Relaxed structures: C2/m As2Te3(100) on P4mm PbTiO3(100)

2 cells of As2Te3(100) on 5 of PbTiO3(100), with [010] along [001]; the film is strained by +2.8% and −2.8% in the plane and +0.3% along its normal. The learned potential PET-MAD placed the film on the substrate, for up to three pairs of terminations. DFT then relaxed up to 6 Å on each side of the interface, with the rest of the substrate held and the rest of the film rigid, and the same atoms of each slab alone.

The strained slab of C2/m As2Te3(100) alone (32 As and 48 Te atoms), relaxed in r2SCAN+rVV10:
80
Lattice="0 4.1329 0 -19.4767 0 0 0 0 43.2" pbc="T T F"
Te -18.144 2.56 7.478
Te -8.406 2.56 7.477
As -9.763 0.493 8.668
As -0.025 0.493 8.669
Te -14.884 0.493 8.848
Te -5.145 0.495 8.847
As -16.485 2.559 9.944
As -6.747 2.561 9.943
Te -11.873 2.558 10.244
Te -2.134 2.56 10.245
Te -18.283 0.491 10.997
Te -8.545 0.493 10.997
As -13.639 0.492 11.316
As -3.9 0.493 11.316
Te -15.257 2.561 12.408
Te -5.519 2.563 12.408
As -10.59 2.551 12.541
As -0.852 2.551 12.541
Te -11.947 0.484 13.766
Te -2.209 0.484 13.766
Te -17.573 0.533 14.789
Te -7.834 0.533 14.789
As -18.924 2.565 15.992
As -9.185 2.565 15.992
Te -14.3 2.574 16.161
Te -4.562 2.574 16.161
As -15.899 0.501 17.261
As -6.161 0.501 17.261
Te -11.257 0.499 17.553
Te -1.519 0.499 17.553
Te -17.702 2.578 18.329
Te -7.963 2.578 18.329
As -13.053 2.587 18.622
As -3.315 2.587 18.622
Te -14.653 0.512 19.718
Te -4.915 0.512 19.718
As -10.029 0.531 19.88
As -0.291 0.531 19.88
Te -11.372 2.551 21.092
Te -1.634 2.551 21.092
Te -16.998 2.599 22.116
Te -7.259 2.599 22.116
As -18.349 0.499 23.318
As -8.61 0.499 23.318
Te -13.725 0.508 23.487
Te -3.987 0.508 23.487
As -15.324 2.568 24.587
As -5.585 2.568 24.587
Te -10.682 2.566 24.879
Te -0.944 2.566 24.879
Te -17.127 0.512 25.655
Te -7.388 0.512 25.655
As -12.478 0.521 25.948
As -2.74 0.521 25.948
Te -14.078 2.579 27.044
Te -4.34 2.579 27.044
As -19.192 2.597 27.206
As -9.454 2.597 27.206
Te -10.797 0.484 28.418
Te -1.059 0.484 28.418
Te -16.422 0.533 29.442
Te -6.684 0.533 29.442
As -17.773 2.565 30.644
As -8.035 2.565 30.644
Te -13.116 2.578 30.802
Te -3.378 2.578 30.802
As -14.723 0.519 31.909
As -4.985 0.519 31.909
Te -10.091 0.516 32.222
Te -0.353 0.516 32.222
Te -16.507 2.579 32.954
Te -6.769 2.579 32.954
As -11.908 2.585 33.277
As -2.169 2.585 33.277
Te -13.512 0.518 34.395
Te -3.774 0.518 34.395
As -18.625 0.527 34.552
As -8.886 0.527 34.552
Te -10.221 2.588 35.757
Te -0.483 2.588 35.757

The interface (32 As, 75 O, 25 Pb, 48 Te and 25 Ti atoms), relaxed in r2SCAN+rVV10:
205
Lattice="0 4.1329 0 -19.4767 0 0 0 0 64" pbc="T T F"
O -19.474 2.51 7.712
O -15.578 2.51 7.712
O -11.683 2.51 7.712
O -7.788 2.51 7.712
O -3.892 2.51 7.712
O -17.528 0.468 7.822
O -13.633 0.468 7.822
O -9.738 0.468 7.822
O -5.842 0.468 7.822
O -1.947 0.468 7.822
Ti -17.531 2.236 7.9
Ti -13.636 2.236 7.9
Ti -9.741 2.236 7.9
Ti -5.845 2.236 7.9
Ti -1.95 2.236 7.9
Pb -15.582 0.076 9.565
Pb -11.686 0.076 9.565
Pb -7.791 0.076 9.565
Pb -3.896 0.076 9.565
Pb 0 0.076 9.565
O -17.529 2.512 9.71
O -13.634 2.512 9.71
O -9.738 2.512 9.71
O -5.843 2.512 9.71
O -1.948 2.512 9.71
O -17.53 0.462 11.676
O -13.635 0.462 11.676
O -9.74 0.462 11.676
O -5.844 0.462 11.676
O -1.949 0.462 11.676
Ti -17.535 2.227 11.695
Ti -13.64 2.227 11.695
Ti -9.745 2.227 11.695
Ti -5.849 2.227 11.695
Ti -1.954 2.227 11.695
O -15.58 2.549 11.673
O -11.685 2.549 11.673
O -7.79 2.549 11.673
O -3.894 2.549 11.673
O 0.001 2.549 11.673
Pb -15.581 0.016 13.609
Pb -11.686 0.016 13.609
Pb -7.791 0.016 13.609
Pb -3.895 0.016 13.609
Pb 0 0.016 13.609
O -17.529 2.542 13.609
O -13.634 2.542 13.609
O -9.738 2.542 13.609
O -5.843 2.542 13.609
O -1.948 2.542 13.609
O -17.529 0.443 15.557
O -13.634 0.443 15.557
O -9.738 0.443 15.557
O -5.843 0.443 15.557
O -1.948 0.443 15.557
Ti -17.529 2.231 15.557
Ti -13.634 2.231 15.557
Ti -9.738 2.231 15.557
Ti -5.843 2.231 15.557
Ti -1.948 2.231 15.557
O -15.581 2.542 15.557
O -11.686 2.542 15.557
O -7.791 2.542 15.557
O -3.895 2.542 15.557
O 0 2.542 15.557
Pb -15.581 0.016 17.504
Pb -11.686 0.016 17.504
Pb -7.791 0.016 17.504
Pb -3.895 0.016 17.504
Pb 0 0.016 17.504
O -17.529 2.542 17.504
O -13.634 2.542 17.504
O -9.738 2.542 17.504
O -5.843 2.542 17.504
O -1.948 2.542 17.504
O -17.529 0.443 19.452
O -13.634 0.443 19.452
O -9.738 0.443 19.452
O -5.843 0.443 19.452
O -1.948 0.443 19.452
Ti -17.529 2.231 19.452
Ti -13.634 2.231 19.452
Ti -9.738 2.231 19.452
Ti -5.843 2.231 19.452
Ti -1.948 2.231 19.452
O -15.581 2.542 19.452
O -11.686 2.542 19.452
O -7.791 2.542 19.452
O -3.895 2.542 19.452
O 0 2.542 19.452
O -9.734 2.547 21.39
O -5.85 2.547 21.39
O -17.527 2.554 21.387
O -13.633 2.558 21.384
O -1.948 2.558 21.385
Pb -19.473 4.129 21.365
Pb -15.588 4.13 21.363
Pb -11.695 4.126 21.358
Pb -7.789 4.121 21.361
Pb -3.887 4.125 21.362
O -19.47 2.582 23.349
O -11.683 2.564 23.348
O -17.524 0.438 23.388
O -13.638 0.439 23.371
O -9.743 0.423 23.386
O -5.842 0.423 23.384
O -1.945 0.441 23.37
Ti -17.531 2.22 23.39
Ti -13.641 2.222 23.381
Ti -9.734 2.205 23.379
Ti -5.851 2.205 23.383
Ti -1.94 2.222 23.384
O -15.587 2.583 23.352
O -7.794 2.568 23.359
O -3.9 2.559 23.352
O -17.529 2.573 25.246
O -13.648 2.593 25.22
O -9.74 2.555 25.242
O -5.853 2.556 25.242
O -1.923 2.595 25.226
Pb -19.462 3.97 25.244
Pb -15.591 3.966 25.233
Pb -11.651 3.977 25.189
Pb -3.94 3.979 25.19
Pb -7.8 3.925 25.265
Te -12.562 1.887 28.14
Te -2.845 1.912 28.095
As -13.945 3.954 29.32
As -4.208 3.992 29.314
Te -19.041 3.971 29.38
Te -9.318 3.964 29.385
As -10.914 1.892 30.488
As -1.171 1.909 30.49
Te -16.003 1.904 30.789
Te -6.284 1.901 30.799
Te -12.669 3.96 31.621
Te -2.929 3.975 31.608
As -17.789 3.964 31.868
As -8.066 3.976 31.888
Te -19.381 1.907 32.965
Te -9.64 1.904 33.003
As -14.732 1.897 33.097
As -5.003 1.897 33.095
Te -16.096 3.963 34.313
Te -6.358 3.963 34.313
Te -11.983 4.011 35.337
Te -2.245 4.011 35.337
As -13.334 1.91 36.539
As -3.596 1.91 36.539
Te -18.449 1.919 36.709
Te -8.711 1.919 36.709
As -10.309 3.979 37.808
As -0.571 3.979 37.808
Te -15.406 3.978 38.1
Te -5.668 3.978 38.1
Te -12.112 1.923 38.877
Te -2.374 1.923 38.877
As -17.202 1.932 39.169
As -7.464 1.932 39.169
Te -18.802 3.99 40.266
Te -9.064 3.99 40.266
As -14.178 4.009 40.427
As -4.44 4.009 40.427
Te -15.521 1.896 41.639
Te -5.783 1.896 41.639
Te -11.408 1.944 42.663
Te -1.67 1.944 42.663
As -12.759 3.977 43.865
As -3.021 3.977 43.865
Te -17.874 3.986 44.035
Te -8.136 3.986 44.035
As -19.473 1.913 45.134
As -9.734 1.913 45.134
Te -14.831 1.911 45.426
Te -5.092 1.911 45.426
Te -11.537 3.99 46.203
Te -1.799 3.99 46.203
As -16.627 3.999 46.495
As -6.889 3.999 46.495
Te -18.227 1.924 47.592
Te -8.489 1.924 47.592
As -13.603 1.942 47.754
As -3.865 1.942 47.754
Te -14.946 3.963 48.965
Te -5.208 3.963 48.965
Te -10.833 4.011 49.989
Te -1.095 4.011 49.989
As -12.184 1.91 51.191
As -2.446 1.91 51.191
Te -17.265 1.923 51.349
Te -7.527 1.923 51.349
As -18.872 3.997 52.456
As -9.134 3.997 52.456
Te -14.24 3.994 52.77
Te -4.501 3.994 52.77
Te -10.918 1.924 53.501
Te -1.179 1.924 53.501
As -16.056 1.931 53.824
As -6.318 1.931 53.824
Te -17.661 3.997 54.943
Te -7.923 3.997 54.943
As -13.035 4.005 55.1
As -3.297 4.005 55.1
Te -14.37 1.933 56.305
Te -4.632 1.933 56.305
